Relaxed structures: Ia-3 Gd2O3(110) on I-43d Bi4Ge3O12(110)

1 cell of Gd2O3(110) on 1 of Bi4Ge3O12(110), with [1-1-1] along [1-1-1]; the film is strained by −2.3% and −2.3% in the plane and +2.0% along its normal. The learned potential PET-MAD placed the film on the substrate, for up to three pairs of terminations. DFT then relaxed up to 6 Å on each side of the interface, with the rest of the substrate held and the rest of the film rigid, and the same atoms of each slab alone.

The interface (20 Bi, 40 Gd, 15 Ge and 120 O atoms), relaxed in r2SCAN+rVV10:
195
Lattice="9.0655 0 0 -3.0218 8.5471 0 0 0 50.4" pbc="T T F"
O -1.287 8.081 6.928
Bi 5.073 5.189 6.955
O -0.347 1.881 7.174
O 3.769 3.574 7.153
O 3.972 7.096 7.44
Bi 0.608 7.351 7.561
O 4.489 0.717 7.827
Ge -0.754 3.341 7.885
O 6.662 3.804 7.912
Ge 3.784 2.236 8.295
O 0.282 4.64 8.277
Bi 0.719 0.427 8.484
O 2.104 2.038 8.792
O 4.859 5.429 9.068
Ge 3.72 6.842 9.158
O 2.05 6.434 9.431
O -0.496 7.616 9.413
O 4.614 2.66 9.809
Bi 1.54 4.257 10.072
O -0.164 2.74 10.322
Bi 6.154 4.168 10.326
O 4.165 7.857 10.505
Ge -0.712 6.901 10.995
O 6.664 6.498 11.18
Bi 5.021 0.708 11.263
O 0.082 5.369 11.272
O 6.562 2.21 11.664
O 4.602 4.797 11.695
Ge -0.755 2.137 11.88
O -0.094 8.079 12.12
O -0.094 0.56 12.28
O 2.07 4.037 12.52
Bi 5.039 7.126 12.49
O 3.974 1.998 12.69
Ge 3.777 3.739 12.805
O 2.927 8.455 13.09
O -0.559 3.107 13.33
Bi 2.017 0.704 13.73
Bi 0.507 4.978 13.73
O -2.07 7.381 14.131
O 4.438 4.181 14.371
Ge 2.266 8.013 14.655
O 2.463 6.272 14.771
O 0.559 8.31 14.94
Bi 6.55 2.853 14.971
O -1.605 4.833 15.181
O 1.416 3.806 15.341
Ge -2.266 6.41 15.581
O 6.138 0.467 15.821
O 5.092 6.508 15.981
O 1.605 1.161 16.221
Bi 3.528 4.99 16.191
O 8.114 2.276 16.391
Ge 0.755 2.671 16.506
O 5.485 3.441 16.791
O -1.417 6.919 17.031
Bi 3.013 0 17.431
Bi 7.546 0 17.431
O 3.116 6.919 17.832
O 0.952 3.441 18.072
Ge 5.288 2.671 18.356
O 3.581 2.276 18.472
O 6.138 1.161 18.641
Bi -1.004 4.99 18.672
O 0.559 6.508 18.882
O 1.605 0.467 19.041
Ge 2.252 6.412 19.295
O 6.033 3.698 19.536
O 2.916 4.816 19.576
Bi 2.006 2.864 19.897
O -2.098 6.287 20.012
O 5.124 8.235 20.02
Ge -2.186 8.022 20.264
O 0.044 4.382 20.596
O 2.517 7.389 20.718
Bi 6.538 0.8 20.881
Bi 4.958 5.085 21.04
O 3.866 3.151 21.46
O -0.643 1.9 21.716
O -1.441 8.437 21.784
Ge -0.766 3.622 21.951
O 6.623 4.137 22.132
O 4.436 0.63 22.602
Bi 0.418 7.329 22.753
Ge 3.934 2.28 22.973
O 4.624 5.853 23.125
O -0.302 4.037 23.633
Bi 0.795 1.026 23.88
O 2.486 2.344 23.979
O 5.071 2.965 24.069
O 2.007 6.605 24.327
Bi 6.675 4.52 24.405
O -0.883 7.888 24.363
Ge 3.767 6.416 24.514
O 4.739 7.689 25.231
O 3.747 5.202 25.825
Gd 1.245 5.024 25.917
O 6.617 3.094 25.985
O 0.353 0.995 26.055
Gd 4.125 2.861 26.182
O -0.897 5.377 26.302
Gd -1.944 7.385 26.355
Gd 7.072 0.935 26.521
O 4.837 0.871 26.603
O 2.023 3.248 26.836
Gd 7.056 4.202 27.936
O 1.65 6.022 27.909
O -0.851 8.362 27.988
Gd 3.968 5.89 28.098
O 6.172 6.356 28.106
Gd 1.053 1.781 28.154
O 4.857 3.752 28.223
O 7.913 2.148 28.311
O 3.714 8.105 28.3
Gd 1.389 8.243 28.393
O 1.904 3.027 29.828
O -1.055 4.871 29.873
Gd -1.664 7.154 29.863
O 5.014 1.179 30.021
Gd 7.261 0.857 30.107
Gd 1.205 5.16 30.082
O 0.442 0.6 30.185
Gd 4.074 3.164 30.338
O 3.484 5.446 30.276
O 0.508 7.296 30.415
Gd 1.021 2.089 31.781
O 7.779 2.162 31.944
O 6.613 6.532 31.891
O 3.569 8.108 31.871
Gd 4.412 0.077 32.033
Gd 7.453 4.376 32.034
O 5.255 3.946 32.124
O 3.2 1.96 32.195
O 0.699 4.304 32.177
Gd 4.417 6.093 32.288
O 0.423 7.375 33.642
Gd 7.448 0.775 33.715
O 0.701 0.982 33.738
O 3.201 5.035 33.883
O 5.262 1.017 34.05
Gd 4.231 3.025 33.966
Gd -1.813 7.3 33.965
O -1.305 5.071 34.193
Gd 1.015 5.279 34.216
O 5.019 7.224 34.288
Gd 1.023 8.503 35.643
O 5.262 4.093 35.736
O 7.765 1.75 35.754
O 3.206 2.107 35.807
Gd 1.01 1.676 35.897
Gd 4.052 5.976 35.898
O 0.684 3.891 35.987
O -1.173 8.067 36.041
O 1.873 6.491 36.059
Gd 7.444 3.966 36.151
O 4.906 7.305 37.506
O 4.98 0.625 37.602
Gd 4.403 2.88 37.578
O -1.026 5.465 37.745
Gd 7.252 0.891 37.829
Gd 1.212 5.163 37.83
O 3.449 4.861 37.916
O 0.46 1.154 38.056
Gd -1.987 7.446 38.079
O 6.579 3.021 38.152
O 0.541 3.823 39.535
Gd 4.057 6.383 39.463
O 3.555 2.254 39.556
O 1.728 6.46 39.611
Gd 4.433 0.105 39.702
Gd 7.425 4.371 39.709
O -0.771 8.229 39.81
O 6.764 0.047 39.892
Gd 1.399 1.81 39.935
O 6.232 6.254 39.873
O 6.432 3.111 41.308
Gd 1.368 5.043 41.341
O 3.69 5.209 41.322
O 0.19 0.757 41.56
Gd 4.208 3.014 41.635
O -0.792 5.271 41.666
Gd -1.788 7.272 41.707
O 4.724 0.793 41.834
O 1.967 2.954 41.946
Gd 7.068 1.002 41.971
Gd 6.935 4.201 43.175
O 6.122 6.273 43.212
Gd 0.997 1.69 43.344
O 1.701 6.056 43.271
Gd 4.02 5.918 43.37
O -0.751 8.488 43.408
O 3.583 8.115 43.544
O 8.071 2.386 43.607
O 4.784 3.814 43.602
Gd 1.404 8.105 43.578

The strained slab of Ia-3 Gd2O3(110) alone (40 Gd and 60 O atoms), relaxed in r2SCAN+rVV10:
100
Lattice="9.0655 0 0 -3.0218 8.5471 0 0 0 30.72" pbc="T T F"
O 6.533 3.147 6.468
O 3.808 5.364 6.534
Gd 1.603 5.137 6.616
O 0.155 0.647 6.676
O -0.569 5.512 6.728
Gd 4.377 3.119 6.826
Gd -1.66 7.433 6.883
O 4.81 0.922 7.038
Gd 7.125 1.129 7.037
O 2.069 3.155 7.138
Gd 7.248 4.319 8.231
O 1.819 6.098 8.536
O 6.376 6.465 8.513
O -0.7 8.437 8.51
Gd 1.107 1.791 8.587
Gd 4.161 6.043 8.641
O 7.993 2.274 8.782
O 5.017 3.871 8.796
O 3.806 8.239 8.803
Gd 1.518 8.349 8.922
O 1.994 3.09 10.267
O -0.956 4.952 10.341
Gd -1.542 7.218 10.366
O 5.115 1.272 10.53
Gd 7.362 0.981 10.606
Gd 1.311 5.231 10.607
O 0.533 0.673 10.665
Gd 4.17 3.258 10.844
O 3.591 5.519 10.816
O 0.61 7.381 10.927
Gd 1.128 2.17 12.277
O 7.886 2.243 12.441
O 6.72 6.613 12.387
O 3.676 8.189 12.368
Gd 4.519 0.158 12.529
Gd -1.506 4.457 12.53
O 5.362 4.027 12.621
O 3.307 2.041 12.692
O 0.806 4.385 12.674
Gd 4.524 6.175 12.785
O 0.53 7.456 14.139
Gd 7.555 0.856 14.211
O 0.808 1.063 14.234
O 3.308 5.116 14.379
O 5.369 1.098 14.547
Gd 4.338 3.106 14.462
Gd -1.706 7.381 14.461
O -1.198 5.152 14.69
Gd 1.122 5.361 14.713
O 5.126 7.306 14.784
Gd 4.152 0.037 16.14
O 5.369 4.175 16.233
O 7.872 1.831 16.251
O 3.313 2.188 16.303
Gd 1.117 1.757 16.393
Gd 4.159 6.057 16.395
O 0.791 3.972 16.484
O -1.066 8.148 16.537
Gd 7.551 4.047 16.647
O 1.98 6.573 16.556
O 5.013 7.386 18.003
O 5.088 0.707 18.098
Gd 4.51 2.961 18.074
O -0.919 5.546 18.242
Gd 7.359 0.972 18.326
Gd 1.319 5.244 18.327
O 3.556 4.942 18.412
O 0.567 1.235 18.552
O 6.686 3.103 18.648
Gd -1.88 7.527 18.576
O 0.648 3.904 20.032
Gd 4.164 6.465 19.96
O 3.662 2.335 20.052
O 1.835 6.541 20.107
Gd 4.54 0.186 20.198
Gd -1.534 4.452 20.206
O -0.664 8.31 20.306
O 6.871 0.128 20.389
Gd 1.506 1.891 20.432
O 6.339 6.335 20.369
O 6.539 3.192 21.804
Gd 1.475 5.124 21.837
O 3.797 5.29 21.818
O 0.297 0.838 22.057
Gd 4.315 3.095 22.131
O -0.685 5.353 22.163
Gd -1.681 7.353 22.204
O 4.831 0.875 22.331
O 2.075 3.035 22.443
Gd 7.175 1.083 22.468
Gd 7.043 4.282 23.672
O 6.229 6.354 23.708
Gd 1.104 1.771 23.841
O 1.808 6.137 23.768
O 2.378 0.022 23.905
Gd 4.127 5.999 23.867
O 3.69 8.197 24.041
O 8.178 2.467 24.104
O 4.891 3.895 24.099
Gd 1.511 8.187 24.074

The interface (20 Bi, 40 Gd, 15 Ge and 120 O atoms), relaxed in r2SCAN+rVV10:
195
Lattice="9.0655 0 0 -3.0218 8.5471 0 0 0 50.4" pbc="T T F"
O -1.287 8.081 6.95
Bi 5.073 5.189 6.976
O -0.347 1.881 7.195
O 3.769 3.574 7.174
O 3.972 7.096 7.461
Bi 0.608 7.351 7.582
O 4.489 0.717 7.849
Ge -0.754 3.341 7.906
O 6.662 3.804 7.934
Ge 3.784 2.236 8.316
O 0.282 4.64 8.298
Bi 0.719 0.427 8.505
O 2.104 2.038 8.813
O 4.859 5.429 9.09
Ge 3.72 6.842 9.18
O -0.496 7.616 9.434
O 2.05 6.434 9.453
O 4.614 2.66 9.831
Bi 1.54 4.257 10.093
O -0.164 2.74 10.344
Bi 6.154 4.168 10.348
O 4.165 7.857 10.527
Ge -0.712 6.901 11.016
O 6.664 6.498 11.201
Bi 5.021 0.708 11.284
O 0.082 5.369 11.293
O 6.562 2.21 11.685
O 4.602 4.797 11.717
Ge -0.755 2.137 11.901
O -0.094 8.079 12.141
O -0.094 0.56 12.301
O 2.07 4.037 12.542
Bi 5.039 7.126 12.511
O 3.974 1.998 12.711
Ge 3.777 3.739 12.826
O 2.927 8.455 13.111
O -0.559 3.107 13.351
Bi 2.017 0.704 13.752
Bi 0.507 4.978 13.752
O -2.07 7.381 14.152
O 4.438 4.181 14.392
Ge 2.266 8.013 14.677
O 2.463 6.272 14.792
Bi 6.55 2.853 14.992
O 0.559 8.31 14.961
O -1.605 4.833 15.202
O 1.416 3.806 15.362
Ge -2.266 6.41 15.602
O 6.138 0.467 15.842
O 5.092 6.508 16.002
O 1.605 1.161 16.243
Bi 3.528 4.99 16.212
O 8.114 2.276 16.412
Ge 0.755 2.671 16.527
O 5.485 3.441 16.812
O -1.417 6.919 17.052
Bi 3.013 0 17.453
Bi 7.546 0 17.453
O 3.116 6.919 17.853
O 0.952 3.441 18.093
Ge 5.288 2.671 18.378
O 3.581 2.276 18.493
O 6.138 1.161 18.662
Bi -1.004 4.99 18.693
O 0.559 6.508 18.903
O 1.605 0.467 19.063
Ge 2.262 6.391 19.297
O 5.882 3.954 19.404
O 2.959 4.801 19.6
Bi 2.012 2.85 19.904
O 5.098 8.228 20.012
O -2.041 6.281 20.146
Ge -2.253 8.018 20.228
O -0.011 4.3 20.56
O 2.56 7.226 20.795
Bi 4.987 4.977 21
Bi 6.54 0.503 21.309
O 3.964 3.087 21.425
O -1.605 8.526 21.79
O 6.55 3.911 22.043
Ge -0.757 3.809 22.078
O -0.416 2.089 22.192
O 4.346 0.473 22.397
Bi 0.272 7.056 22.629
Ge 3.932 2.093 22.87
O 4.245 7.918 23.079
O -0.339 4.809 23.469
Bi 0.793 0.918 23.599
O 2.346 2.362 23.603
O 5.049 2.526 24.123
O 4.144 5.252 24.26
O 1.724 6.656 24.275
Ge 3.455 6.885 24.258
O -0.817 7.726 24.286
Bi 6.236 4.535 24.475
Gd 3.21 3.578 25.798
O 3.761 7.627 25.839
Gd 0.019 5.829 25.9
O 6.778 6.108 25.981
Gd 5.829 1.325 26.05
O 8.033 1.603 26.263
O 5.697 3.545 26.311
O 1.125 3.96 26.257
O 3.6 1.594 26.444
Gd 6.006 8.176 26.471
O 0.85 6.962 27.596
O 3.615 4.762 27.77
Gd 0.055 2.774 27.858
Gd 5.965 5.01 27.9
O 1.112 0.72 27.966
O -0.907 4.807 28.041
Gd 3.058 6.947 28.032
O 5.66 0.635 28.22
Gd 3.306 0.504 28.298
O 5.314 7.152 28.311
Gd 0.245 5.782 29.672
O 8.139 1.702 29.779
O 1.103 3.645 29.835
O 5.638 3.987 29.847
Gd 3.285 4.059 29.939
Gd -2.762 8.38 29.974
O 3.646 1.868 30.069
O 2.445 6.257 30.072
O -0.596 7.807 30.126
Gd 5.964 1.77 30.197
Gd -0.089 2.873 31.632
O 5.454 6.997 31.56
O -0.666 5.128 31.656
O 5.343 0.289 31.8
Gd 3.106 0.59 31.884
Gd 6.129 4.864 31.883
O 0.868 0.893 31.968
O 3.857 4.6 32.111
Gd 3.281 6.856 32.134
O 6.802 2.733 32.206
Gd -2.748 7.939 33.561
O 3.769 1.918 33.654
O 0.725 3.497 33.672
O -0.44 7.865 33.725
Gd 5.947 1.405 33.816
Gd -0.114 5.651 33.815
O 2.082 6.082 33.905
O 6.638 5.723 33.958
O 4.138 8.069 33.977
Gd 2.922 3.933 34.069
O 6.916 2.653 35.424
O 0.593 0.497 35.52
Gd 2.911 0.704 35.496
Gd 0.086 2.727 35.747
O 4.136 4.994 35.663
Gd 3.105 7.003 35.748
O 5.097 0.465 35.833
Gd 6.324 4.749 35.997
O -0.424 4.958 35.974
O 2.319 2.803 36.07
Gd 6.315 1.525 37.426
O 2.074 5.934 37.516
O -0.426 8.278 37.536
O 4.131 7.921 37.589
Gd 3.288 4.051 37.678
Gd -2.739 8.352 37.679
O -0.555 1.96 37.822
O 5.467 3.537 37.84
O 6.654 6.136 37.769
Gd -0.107 6.062 37.933
O 2.417 2.729 39.23
O 5.359 0.846 39.325
Gd 2.925 7.147 39.317
Gd 3.106 0.583 39.549
O -0.704 4.55 39.498
Gd 6.13 4.872 39.555
O 3.893 5.179 39.626
O 0.855 0.333 39.821
Gd 0.272 2.577 39.786
O 0.743 6.988 39.897
Gd 3.319 3.701 41.214
O 5.597 3.582 41.321
O 6.779 6.197 41.328
O 3.794 7.804 41.294
Gd 5.952 1.401 41.473
Gd -0.127 5.667 41.545
O 3.625 1.465 41.568
O 8.156 1.806 41.591
O 1.115 3.791 41.617
Gd 6.01 8.223 41.868
O 3.625 4.857 43.027
Gd 5.893 5.059 43.041
O 0.86 6.985 42.982
Gd 0.122 2.767 43.194
Gd 3.156 7.023 43.23
O 1.244 0.886 43.347
Gd 3.393 0.426 43.42
O -1.105 4.487 43.386
O 5.554 0.677 43.532
O 5.294 7.059 43.593

The strained slab of Ia-3 Gd2O3(110) alone (40 Gd and 60 O atoms), relaxed in r2SCAN+rVV10:
100
Lattice="9.0655 0 0 -3.0218 8.5471 0 0 0 30.72" pbc="T T F"
O 5.473 3.544 6.52
Gd 3.271 3.566 6.465
O -2.16 6.316 6.466
O 3.637 7.741 6.483
Gd 5.876 1.327 6.689
O 1.099 3.905 6.686
Gd -0.128 5.698 6.739
O 3.532 1.503 6.816
O 7.989 1.709 6.888
Gd 5.806 8.168 6.922
Gd 5.929 4.952 8.145
O 0.813 6.951 8.199
O 3.565 4.726 8.29
Gd 0.101 2.707 8.423
O 1.069 0.678 8.464
O -0.931 4.763 8.55
Gd 3.064 6.983 8.504
Gd 3.242 0.497 8.81
O 5.588 0.667 8.78
O 5.299 7.071 8.813
Gd 0.241 5.789 10.231
O 8.121 1.685 10.292
O 5.646 4.026 10.277
O 1.101 3.655 10.371
Gd 3.297 4.088 10.47
Gd -2.793 8.337 10.461
O 3.61 1.883 10.566
O 2.414 6.253 10.61
O -0.611 7.818 10.638
Gd 5.939 1.806 10.713
Gd -0.107 2.876 12.143
O 5.436 7 12.07
O -0.684 5.131 12.166
O 5.325 0.292 12.311
Gd 3.087 0.593 12.394
Gd 6.11 4.867 12.393
O 0.85 0.896 12.478
O 3.839 4.603 12.621
Gd 3.263 6.859 12.644
O 6.784 2.736 12.716
Gd -2.766 7.942 14.071
O 3.75 1.921 14.164
O 0.707 3.5 14.182
O -0.459 7.868 14.235
Gd 5.929 1.408 14.326
Gd -0.133 5.654 14.325
O 2.064 6.085 14.415
O 6.62 5.726 14.469
O 4.119 8.073 14.487
Gd 2.903 3.936 14.579
O 6.897 2.656 15.934
O 0.574 0.5 16.03
Gd 2.893 0.708 16.006
O 4.118 4.998 16.173
O 5.079 0.468 16.343
Gd 0.068 2.73 16.257
Gd 3.087 7.007 16.258
Gd 6.306 4.752 16.507
O -0.442 4.961 16.484
O 2.301 2.806 16.58
Gd 6.296 1.528 17.936
O 2.056 5.937 18.027
O -0.444 8.282 18.046
O 4.112 7.925 18.099
Gd 3.269 4.055 18.188
Gd -2.757 8.355 18.189
O -0.574 1.963 18.332
O 6.635 6.139 18.279
O 5.448 3.54 18.351
Gd -0.126 6.065 18.443
O 2.398 2.732 19.74
O 5.341 0.849 19.835
Gd 2.906 7.15 19.828
O -0.722 4.553 20.008
Gd 3.088 0.586 20.059
Gd 6.112 4.875 20.065
O 3.874 5.183 20.136
O 0.837 0.336 20.331
Gd 0.254 2.58 20.296
O 0.725 6.992 20.407
Gd 3.3 3.704 21.725
O 5.579 3.585 21.831
O 6.761 6.2 21.838
O 3.775 7.807 21.804
Gd 5.934 1.404 21.983
O 3.606 1.468 22.078
O 8.138 1.809 22.101
O 1.096 3.794 22.127
Gd -0.146 5.671 22.055
Gd 5.992 8.226 22.378
O 3.607 4.86 23.537
O 0.841 6.988 23.492
Gd 5.875 5.062 23.552
Gd 0.104 2.77 23.704
Gd 3.138 7.027 23.74
Gd 3.375 0.429 23.93
O 1.225 0.889 23.857
O -1.123 4.491 23.897
O 5.535 0.68 24.042
O 5.276 7.062 24.103

The interface (20 Bi, 40 Gd, 15 Ge and 120 O atoms), relaxed in r2SCAN+rVV10:
195
Lattice="9.0655 0 0 -3.0218 8.5471 0 0 0 50.4" pbc="T T F"
O -0.522 5.05 6.632
O 4.325 2.734 7.146
Bi 6.123 1.476 7.172
O -0.042 2.118 7.518
Ge -0.662 3.753 7.741
Bi 0.481 6.662 8.063
O 6.802 3.193 8.311
O 4.332 8.471 8.449
O 4.68 0.608 8.567
Ge 3.792 2.171 8.693
O 2.119 2.22 9.113
O 0.114 4.721 9.068
Bi 0.384 0.941 9.229
O 5.021 5.793 9.173
O 2.286 6.306 9.234
Ge 3.891 7.072 9.438
O -0.602 7.506 9.726
O 4.424 2.897 10.169
Bi 5.996 4.375 10.399
Bi 1.683 4.272 10.553
O 0.12 2.567 10.809
O 3.914 7.711 11.09
Ge -0.724 6.911 11.389
O 6.667 6.494 11.623
Bi 5.073 0.734 11.682
O 0.231 5.469 11.71
O 6.624 2.236 11.878
O 4.579 4.805 12.08
Ge -0.755 2.137 12.296
O -0.094 8.079 12.536
O -0.094 0.56 12.696
O 2.07 4.037 12.937
Bi 5.039 7.126 12.906
O 3.974 1.998 13.106
Ge 3.777 3.739 13.221
O 2.927 8.455 13.506
O -0.559 3.107 13.746
Bi 2.017 0.704 14.146
Bi 0.507 4.978 14.146
O -2.07 7.381 14.547
O 4.438 4.181 14.787
Ge 2.266 8.013 15.072
O 2.463 6.272 15.187
Bi 6.55 2.853 15.387
O 0.559 8.31 15.356
O -1.605 4.833 15.597
O 1.416 3.806 15.757
Ge -2.266 6.41 15.997
O 6.138 0.467 16.237
O 5.092 6.508 16.397
O 1.605 1.161 16.638
Bi 3.528 4.99 16.607
O 8.114 2.276 16.807
Ge 0.755 2.671 16.922
O 5.485 3.441 17.207
O -1.417 6.919 17.447
Bi 3.013 0 17.847
Bi 7.546 0 17.847
O 3.116 6.919 18.248
O 0.952 3.441 18.488
Ge 5.288 2.671 18.773
O 3.581 2.276 18.888
O 6.138 1.161 19.057
Bi -1.004 4.99 19.088
O 0.559 6.508 19.298
O 1.605 0.467 19.458
Ge 2.26 6.41 19.685
O 5.969 3.727 19.972
O 8.213 0.019 20.23
O 2.89 4.868 20.178
Bi 2.011 2.86 20.317
O -2.179 6.273 20.407
Ge -2.236 8.009 20.619
O -0.091 4.21 21.064
O 2.276 7.541 21.061
Bi 6.687 0.919 21.448
Bi 5.123 4.86 21.718
O -1.368 8.373 22.103
O 3.76 3.162 22.171
Bi 0.659 7.287 22.544
Ge -0.733 3.661 22.63
O 4.559 7.893 22.59
O -0.571 1.869 22.689
O 6.59 3.762 22.745
O 4.467 0.629 23.069
Ge 3.669 2.1 23.581
O -0.002 4.335 24.04
O 4.734 5.581 24.011
Ge 3.926 7.129 23.992
Bi 0.392 0.516 24.14
O 1.97 1.948 24.054
O 2.177 6.874 24.151
Bi 2.383 4.529 24.862
O 4.062 2.839 25.113
O 4.406 8.061 25.381
O 0.168 1.466 26.089
Gd 5.639 5.728 26.206
O 0.236 8.393 26.246
Gd -0.832 3.624 26.264
O -1.21 5.79 26.319
O 3.309 5.735 26.468
Gd 2.303 7.832 26.507
O 1.382 3.917 26.633
Gd 2.431 1.798 26.669
O 6.073 3.729 26.73
O 6.238 0.571 28.02
Gd -0.738 7.122 27.976
O 5.928 6.932 28.073
Gd 8.5 0.627 28.186
O 3.517 2.882 28.311
Gd 2.466 4.858 28.436
O 1.487 6.909 28.401
O -0.977 2.849 28.507
O 1.684 0.701 28.561
Gd 5.719 2.68 28.607
Gd 2.681 7.986 30.035
O 1.466 3.803 30.149
O -1.011 6.171 30.087
O 3.524 5.823 30.197
Gd 5.73 6.276 30.249
Gd 2.648 1.903 30.266
O 6.033 4.053 30.381
O 4.878 8.457 30.354
O 4.825 1.429 30.46
Gd -0.731 3.937 30.506
O 1.801 0.608 31.881
Gd 2.302 5.031 31.954
O 1.724 7.287 31.977
O 7.734 2.447 32.122
Gd 5.496 2.748 32.205
Gd -0.546 7.023 32.204
O 3.258 3.051 32.289
O 6.248 6.758 32.432
Gd 8.693 0.468 32.455
O 0.127 4.892 32.527
Gd 2.664 1.55 33.882
O 4.972 1.476 34.046
O 6.159 4.077 33.975
O 3.115 5.655 33.993
Gd -0.728 3.564 34.137
Gd 2.276 7.809 34.136
O 4.472 8.241 34.226
O 0.484 1.681 34.298
O -0.037 7.882 34.28
Gd 5.312 6.092 34.39
O 0.24 4.811 35.745
O 2.983 2.655 35.841
Gd 5.302 2.863 35.817
O 6.526 7.153 35.984
Gd 8.517 0.615 36.069
Gd 2.476 4.886 36.068
O 7.487 2.624 36.154
Gd -0.351 6.907 36.318
O 1.966 7.117 36.295
O 4.71 4.961 36.391
Gd -0.361 3.683 37.747
O 4.464 8.092 37.838
O 0.477 1.533 37.91
O 4.986 1.89 37.857
Gd 2.673 1.963 38
Gd 5.678 6.21 37.999
O 1.835 4.119 38.143
O -0.022 8.294 38.09
O -1.209 5.695 38.162
Gd 2.283 8.221 38.254
Gd 8.337 0.758 39.639
O 7.749 3.004 39.646
O 4.807 4.887 39.551
O 1.687 6.708 39.819
Gd 5.496 2.741 39.87
Gd -0.545 7.031 39.876
O 6.283 7.338 39.947
O 3.245 2.491 40.142
Gd 2.662 4.735 40.107
O 6.155 0.6 40.218
Gd 5.709 5.86 41.536
O 0.14 1.415 41.615
O -1.078 5.74 41.642
O 0.104 8.355 41.649
Gd -0.723 3.56 41.794
O 6.015 3.623 41.889
O 1.481 3.964 41.912
O 3.505 5.949 41.938
Gd 2.263 7.826 41.866
Gd 2.357 1.834 42.19
O 6.272 0.597 43.303
O 6.016 7.015 43.348
Gd -0.782 7.217 43.363
Gd 2.513 4.926 43.515
Gd 8.569 0.635 43.551
Gd 5.783 2.584 43.741
O 3.634 3.044 43.668
O 1.285 6.646 43.708
O 1.641 0.67 43.914
O 7.944 2.835 43.853
